Relaxed structures: ScPt2Al

In ScPt2Al, every Sc atom was replaced by Ti, Lu or Hf. Each began in the structure of ScPt2Al, and the atoms and the lattice relaxed within its symmetry.

ScPt2Al (Fm-3m), unstable to distortion according to a learned potential, relaxed in r2SCAN (our DFT code):
{"group": "Fm-3m", "cell": {"a": 6.351}, "sites": [["Al", "4b", 0, 0, 0.5], ["Pt", "8c", 0.25, 0.25, 0.25], ["Sc", "4a", 0, 0, 0]]}

ScPt2Al (Fm-3m), unstable to distortion according to a learned potential, relaxed in PBEsol (our DFT code):
{"group": "Fm-3m", "cell": {"a": 6.319}, "sites": [["Al", "4b", 0, 0, 0.5], ["Pt", "8c", 0.25, 0.25, 0.25], ["Sc", "4a", 0, 0, 0]]}

ScPt2Al (Fm-3m), unstable to distortion according to a learned potential, relaxed in BEEF-vdW (VASP):
{"group": "Fm-3m", "cell": {"a": 6.413}, "sites": [["Al", "4b", 0, 0, 0.5], ["Pt", "8c", 0.25, 0.25, 0.25], ["Sc", "4a", 0, 0, 0]]}

ScPt2Al (Fm-3m), unstable to distortion according to a learned potential, relaxed in r2SCAN+SOC (our DFT code):
{"group": "Fm-3m", "cell": {"a": 6.346}, "sites": [["Al", "4b", 0, 0, 0.5], ["Pt", "8c", 0.25, 0.25, 0.25], ["Sc", "4a", 0, 0, 0]]}

ScPt2Al (Fm-3m), unstable to distortion according to a learned potential, relaxed in HSE06 (our DFT code):
{"group": "Fm-3m", "cell": {"a": 6.35}, "sites": [["Al", "4b", 0, 0, 0.5], ["Pt", "8c", 0.25, 0.25, 0.25], ["Sc", "4a", 0, 0, 0]]}

ScPt2Al (Fm-3m), unstable to distortion according to a learned potential, relaxed in HSE12s (our DFT code):
{"group": "Fm-3m", "cell": {"a": 6.347}, "sites": [["Al", "4b", 0, 0, 0.5], ["Pt", "8c", 0.25, 0.25, 0.25], ["Sc", "4a", 0, 0, 0]]}

TiPt2Al (Fm-3m), unstable to distortion according to a learned potential, relaxed in r2SCAN (our DFT code):
{"group": "Fm-3m", "cell": {"a": 6.241}, "sites": [["Al", "4b", 0, 0, 0.5], ["Pt", "8c", 0.25, 0.25, 0.25], ["Ti", "4a", 0, 0, 0]]}

TiPt2Al (Fm-3m), unstable to distortion according to a learned potential, relaxed in BEEF-vdW (VASP):
{"group": "Fm-3m", "cell": {"a": 6.299}, "sites": [["Al", "4b", 0, 0, 0.5], ["Pt", "8c", 0.25, 0.25, 0.25], ["Ti", "4a", 0, 0, 0]]}

TiPt2Al (Fm-3m), unstable to distortion according to a learned potential, relaxed in r2SCAN+SOC (our DFT code):
{"group": "Fm-3m", "cell": {"a": 6.238}, "sites": [["Al", "4b", 0, 0, 0.5], ["Pt", "8c", 0.25, 0.25, 0.25], ["Ti", "4a", 0, 0, 0]]}

TiPt2Al (Fm-3m), unstable to distortion according to a learned potential, relaxed in HSE06 (our DFT code):
{"group": "Fm-3m", "cell": {"a": 6.234}, "sites": [["Al", "4b", 0, 0, 0.5], ["Pt", "8c", 0.25, 0.25, 0.25], ["Ti", "4a", 0, 0, 0]]}

TiPt2Al (Fm-3m), unstable to distortion according to a learned potential, relaxed in HSE12s (our DFT code):
{"group": "Fm-3m", "cell": {"a": 6.224}, "sites": [["Al", "4b", 0, 0, 0.5], ["Pt", "8c", 0.25, 0.25, 0.25], ["Ti", "4a", 0, 0, 0]]}

LuPt2Al (Fm-3m), unstable to distortion according to a learned potential, relaxed in PBEsol (our DFT code):
{"group": "Fm-3m", "cell": {"a": 6.464}, "sites": [["Al", "4b", 0, 0, 0.5], ["Lu", "4a", 0, 0, 0], ["Pt", "8c", 0.25, 0.25, 0.25]]}

LuPt2Al (Fm-3m), unstable to distortion according to a learned potential, relaxed in BEEF-vdW (VASP):
{"group": "Fm-3m", "cell": {"a": 6.578}, "sites": [["Al", "4b", 0, 0, 0.5], ["Lu", "4a", 0, 0, 0], ["Pt", "8c", 0.25, 0.25, 0.25]]}

LuPt2Al (Fm-3m), unstable to distortion according to a learned potential, relaxed in r2SCAN+SOC (our DFT code):
{"group": "Fm-3m", "cell": {"a": 6.489}, "sites": [["Al", "4b", 0, 0, 0.5], ["Lu", "4a", 0, 0, 0], ["Pt", "8c", 0.25, 0.25, 0.25]]}

LuPt2Al (Fm-3m), unstable to distortion according to a learned potential, relaxed in HSE06 (our DFT code):
{"group": "Fm-3m", "cell": {"a": 6.516}, "sites": [["Al", "4b", 0, 0, 0.5], ["Lu", "4a", 0, 0, 0], ["Pt", "8c", 0.25, 0.25, 0.25]]}

LuPt2Al (Fm-3m), unstable to distortion according to a learned potential, relaxed in HSE12s (our DFT code):
{"group": "Fm-3m", "cell": {"a": 6.516}, "sites": [["Al", "4b", 0, 0, 0.5], ["Lu", "4a", 0, 0, 0], ["Pt", "8c", 0.25, 0.25, 0.25]]}

HfPt2Al (Fm-3m), unstable to distortion according to a learned potential, relaxed in r2SCAN (our DFT code):
{"group": "Fm-3m", "cell": {"a": 6.42}, "sites": [["Al", "4b", 0, 0, 0.5], ["Hf", "4a", 0, 0, 0], ["Pt", "8c", 0.25, 0.25, 0.25]]}

HfPt2Al (Fm-3m), unstable to distortion according to a learned potential, relaxed in PBEsol (our DFT code):
{"group": "Fm-3m", "cell": {"a": 6.393}, "sites": [["Al", "4b", 0, 0, 0.5], ["Hf", "4a", 0, 0, 0], ["Pt", "8c", 0.25, 0.25, 0.25]]}

HfPt2Al (Fm-3m), unstable to distortion according to a learned potential, relaxed in BEEF-vdW (VASP):
{"group": "Fm-3m", "cell": {"a": 6.473}, "sites": [["Al", "4b", 0, 0, 0.5], ["Hf", "4a", 0, 0, 0], ["Pt", "8c", 0.25, 0.25, 0.25]]}

HfPt2Al (Fm-3m), unstable to distortion according to a learned potential, relaxed in r2SCAN+SOC (our DFT code):
{"group": "Fm-3m", "cell": {"a": 6.414}, "sites": [["Al", "4b", 0, 0, 0.5], ["Hf", "4a", 0, 0, 0], ["Pt", "8c", 0.25, 0.25, 0.25]]}

HfPt2Al (Fm-3m), unstable to distortion according to a learned potential, relaxed in HSE06 (our DFT code):
{"group": "Fm-3m", "cell": {"a": 6.422}, "sites": [["Al", "4b", 0, 0, 0.5], ["Hf", "4a", 0, 0, 0], ["Pt", "8c", 0.25, 0.25, 0.25]]}

HfPt2Al (Fm-3m), unstable to distortion according to a learned potential, relaxed in HSE12s (our DFT code):
{"group": "Fm-3m", "cell": {"a": 6.416}, "sites": [["Al", "4b", 0, 0, 0.5], ["Hf", "4a", 0, 0, 0], ["Pt", "8c", 0.25, 0.25, 0.25]]}

LuPt2Al (Fm-3m), held on the lattice of ScPt2Al, relaxed in r2SCAN (our DFT code):
{"group": "Fm-3m", "cell": {"a": 6.351}, "sites": [["Al", "4b", 0, 0, 0.5], ["Lu", "4a", 0, 0, 0], ["Pt", "8c", 0.25, 0.25, 0.25]]}

LuPt2Al (Fm-3m), held on the lattice of ScPt2Al, relaxed in PBEsol (our DFT code):
{"group": "Fm-3m", "cell": {"a": 6.319}, "sites": [["Al", "4b", 0, 0, 0.5], ["Lu", "4a", 0, 0, 0], ["Pt", "8c", 0.25, 0.25, 0.25]]}

LuPt2Al (Fm-3m), held on the lattice of ScPt2Al, relaxed in BEEF-vdW (VASP):
{"group": "Fm-3m", "cell": {"a": 6.413}, "sites": [["Al", "4b", 0, 0, 0.5], ["Lu", "4a", 0, 0, 0], ["Pt", "8c", 0.25, 0.25, 0.25]]}

LuPt2Al (Fm-3m), held on the lattice of ScPt2Al, relaxed in r2SCAN+SOC (our DFT code):
{"group": "Fm-3m", "cell": {"a": 6.346}, "sites": [["Al", "4b", 0, 0, 0.5], ["Lu", "4a", 0, 0, 0], ["Pt", "8c", 0.25, 0.25, 0.25]]}

LuPt2Al (Fm-3m), held on the lattice of ScPt2Al, relaxed in HSE06 (our DFT code):
{"group": "Fm-3m", "cell": {"a": 6.35}, "sites": [["Al", "4b", 0, 0, 0.5], ["Lu", "4a", 0, 0, 0], ["Pt", "8c", 0.25, 0.25, 0.25]]}

LuPt2Al (Fm-3m), held on the lattice of ScPt2Al, relaxed in HSE12s (our DFT code):
{"group": "Fm-3m", "cell": {"a": 6.347}, "sites": [["Al", "4b", 0, 0, 0.5], ["Lu", "4a", 0, 0, 0], ["Pt", "8c", 0.25, 0.25, 0.25]]}
